Relaxed structures: Im-3m Fe(110) on P42/nmc HfO2(100)

6 cells of Fe(110) on 2 of HfO2(100), with [1-1-1] along [001]; the film is strained by +4.2% and +1.9% in the plane and −3.4% along its normal. The learned potential PET-MAD placed the film on the substrate, for up to three pairs of terminations. DFT then relaxed up to 6 Å on each side of the interface, with the rest of the substrate held and the rest of the film rigid, and the same atoms of each slab alone.

The interface (Fe36Hf22O44), relaxed in r2SCAN+rVV10:
102
Lattice="0 5.1523 0 -7.1284 0 0 0 0 43.2" pbc="T T F"
O -5.346 0.911 6.622
O -1.782 0.911 6.622
O -5.348 3.343 6.687
O -1.783 3.343 6.687
Hf -3.565 2.046 6.962
Hf -0.001 2.046 6.962
Hf -5.346 4.676 8.226
Hf -1.782 4.676 8.226
O -7.127 0.693 8.473
O -3.563 0.693 8.473
O -3.565 3.313 8.52
O -0.001 3.313 8.52
O -5.348 4.135 10.287
O -1.784 4.135 10.287
O -5.346 1.568 10.443
O -1.782 1.568 10.443
Hf -7.126 2.522 10.453
Hf -3.562 2.522 10.453
Hf -5.346 0 12.126
Hf -1.782 0 12.126
O -3.564 1.038 12.126
O 0 1.038 12.126
O -3.564 3.615 12.126
O 0 3.615 12.126
O -5.346 1.538 13.908
O -1.782 1.538 13.908
Hf -3.564 2.576 13.908
Hf 0 2.576 13.908
O -5.346 4.114 13.908
O -1.782 4.114 13.908
Hf -5.346 0 15.69
Hf -1.782 0 15.69
O -3.564 1.038 15.69
O 0 1.038 15.69
O -3.564 3.615 15.69
O 0 3.615 15.69
O -5.346 1.538 17.472
O -1.782 1.538 17.472
Hf -3.564 2.576 17.472
Hf 0 2.576 17.472
O -5.346 4.114 17.472
O -1.782 4.114 17.472
Hf -5.346 0 19.255
Hf -1.782 0 19.255
O -3.564 1.038 19.255
O 0 1.038 19.255
O -3.564 3.615 19.255
O 0 3.615 19.255
O -1.857 1.466 21.023
Hf -0.133 2.53 21.006
Hf -3.598 2.629 21.039
O -1.814 4.075 20.98
O -5.097 4.241 21.113
O -5.4 1.623 21.154
O -0.013 3.757 22.625
Hf -5.553 0.061 22.929
O -0.188 1.218 22.867
O -3.139 3.396 22.926
Hf -1.826 5.031 22.861
O -3.605 0.858 23.066
O -5.362 3.833 24.425
Hf -0.066 2.673 24.474
Hf -3.846 2.41 24.571
O -5.566 1.304 24.664
O -1.127 4.484 24.718
O -1.9 1.947 25.219
Fe -0.774 4.636 26.656
Fe -5.497 1.28 26.757
Fe -5.422 3.799 26.812
Fe -3.13 0.279 26.899
Fe -0.77 2.073 27.01
Fe -3.111 2.885 27.023
Fe -6.678 0.331 28.76
Fe -4.323 2.026 28.837
Fe -6.634 2.921 28.812
Fe -1.87 3.778 28.842
Fe -4.293 4.616 28.824
Fe -1.93 1.166 28.871
Fe -3.104 0.3 30.809
Fe -5.482 1.166 30.786
Fe -0.71 2.052 30.788
Fe -3.097 2.884 30.792
Fe -5.469 3.751 30.794
Fe -0.703 4.631 30.788
Fe -6.655 0.314 32.747
Fe -1.903 1.173 32.747
Fe -4.279 2.031 32.747
Fe -6.655 2.89 32.747
Fe -1.903 3.749 32.747
Fe -4.279 4.607 32.747
Fe -3.091 0.314 34.697
Fe -5.467 1.173 34.697
Fe -0.715 2.031 34.697
Fe -3.091 2.89 34.697
Fe -5.467 3.749 34.697
Fe -0.715 4.607 34.697
Fe -6.655 0.314 36.648
Fe -1.903 1.173 36.648
Fe -4.279 2.031 36.648
Fe -6.655 2.89 36.648
Fe -1.903 3.749 36.648
Fe -4.279 4.607 36.648

The strained slab of Im-3m Fe(110) alone (Fe36), relaxed in r2SCAN+rVV10:
36
Lattice="0 5.1523 0 -7.1284 0 0 0 0 23.04" pbc="T T F"
Fe -3.058 0.249 6.657
Fe -5.434 1.108 6.657
Fe -0.682 1.966 6.657
Fe -3.058 2.825 6.657
Fe -5.434 3.684 6.657
Fe -0.682 4.542 6.657
Fe -6.622 0.249 8.567
Fe -1.87 1.107 8.567
Fe -4.246 1.966 8.567
Fe -6.622 2.825 8.567
Fe -1.87 3.684 8.567
Fe -4.246 4.542 8.567
Fe -3.058 0.249 10.539
Fe -5.434 1.108 10.539
Fe -0.682 1.966 10.539
Fe -3.058 2.825 10.539
Fe -5.434 3.684 10.539
Fe -0.682 4.543 10.539
Fe -6.622 0.249 12.495
Fe -1.87 1.108 12.495
Fe -4.246 1.966 12.495
Fe -6.622 2.825 12.495
Fe -1.87 3.684 12.495
Fe -4.246 4.543 12.495
Fe -3.058 0.249 14.446
Fe -5.434 1.108 14.446
Fe -0.682 1.966 14.446
Fe -3.058 2.825 14.446
Fe -5.434 3.684 14.446
Fe -0.682 4.543 14.446
Fe -6.622 0.249 16.397
Fe -1.87 1.108 16.397
Fe -4.246 1.966 16.397
Fe -6.622 2.825 16.397
Fe -1.87 3.684 16.397
Fe -4.246 4.543 16.397
